Relaxed crystal structures

KP5 (Pnma), relaxed in r2SCAN:
{"group": "Pnma", "cell": {"a": 11.939, "b": 6.596, "c": 6.991}, "sites": [["K", "4c", 0.0731, 0.25, 0.0621], ["P", "4c", 0.1807, 0.25, 0.4969], ["P", "4c", 0.3232, 0.25, 0.9586], ["P", "4c", 0.3393, 0.25, 0.6461], ["P", "8d", 0.075, 0.5115, 0.5978]]}

Na6WP4 (P63mc), relaxed in r2SCAN:
{"group": "P6_3mc", "cell": {"a": 9.117, "c": 7.142}, "sites": [["Na", "6c", 0.1477, 0.8523, 0], ["Na", "6c", 0.4676, 0.5324, 0.3228], ["W", "2b", "1/3", "2/3", 0.7107], ["P", "2b", "1/3", "2/3", 0.0329], ["P", "6c", 0.1946, 0.8054, 0.6083]]}

K5AuP2 (P63/mmc), relaxed in r2SCAN:
{"group": "P6_3/mmc", "cell": {"a": 5.642, "c": 18.743}, "sites": [["K", "2c", "1/3", "2/3", 0.25], ["K", "4e", 0, 0, 0.1459], ["K", "4f", "1/3", "2/3", 0.0488], ["Au", "2d", "1/3", "2/3", 0.75], ["P", "4f", "1/3", "2/3", 0.6226]]}
